Relaxed structures: AgAuGeO2

Superlattices of AgAuGeO2 and AgAuSnO2 were built with (001) interfaces. Each has n planes of Ge and then n of Sn, and n was varied. Indices refer to the conventional cell of the ordered crystal (C2/c). Each stands free: its atoms and lattice relaxed, so the two kinds of layer share one in-plane lattice. The two pure crystals are given unstrained, in the same structure.

Ag2Au2SnGeO4 (C2), 1 + 1 superlattice, relaxed in PBEsol (VASP):
{"group": "C2", "cell": {"a": 8.046, "b": 8.875, "c": 5.708, "beta": 129.11}, "sites": [["Ag", "4c", 0.2432, 0.7521, 0.2356], ["Au", "4c", 0.003, 0.0051, 0.251], ["Ge", "2b", 0, 0.5991, 0.5], ["O", "4c", 0.1776, 0.4524, 0.4988], ["O", "4c", 0.1819, 0.5511, 0.9859], ["Sn", "2a", 0, 0.3797, 0]]}

Ag2Au2SnGeO4 (P-1), 2 + 2 superlattice, relaxed in PBEsol (VASP):
{"group": "P-1", "cell": {"a": 5.974, "b": 6.003, "c": 8.912, "alpha": 93.89, "beta": 93.44, "gamma": 95.71}, "sites": [["Ag", "1c", 0, 0.5, 0], ["Ag", "1f", 0.5, 0, 0.5], ["Ag", "2i", 0.2444, 0.7547, 0.7553], ["Au", "1a", 0, 0, 0], ["Au", "1h", 0.5, 0.5, 0.5], ["Au", "2i", 0.2562, 0.2542, 0.2486], ["Ge", "2i", 0.4776, 0.2802, 0.8678], ["O", "2i", 0.016, 0.1112, 0.3775], ["O", "2i", 0.1523, 0.2417, 0.8759], ["O", "2i", 0.3685, 0.2621, 0.6345], ["O", "2i", 0.4997, 0.3968, 0.1225], ["Sn", "2i", 0.0059, 0.2471, 0.6248]]}
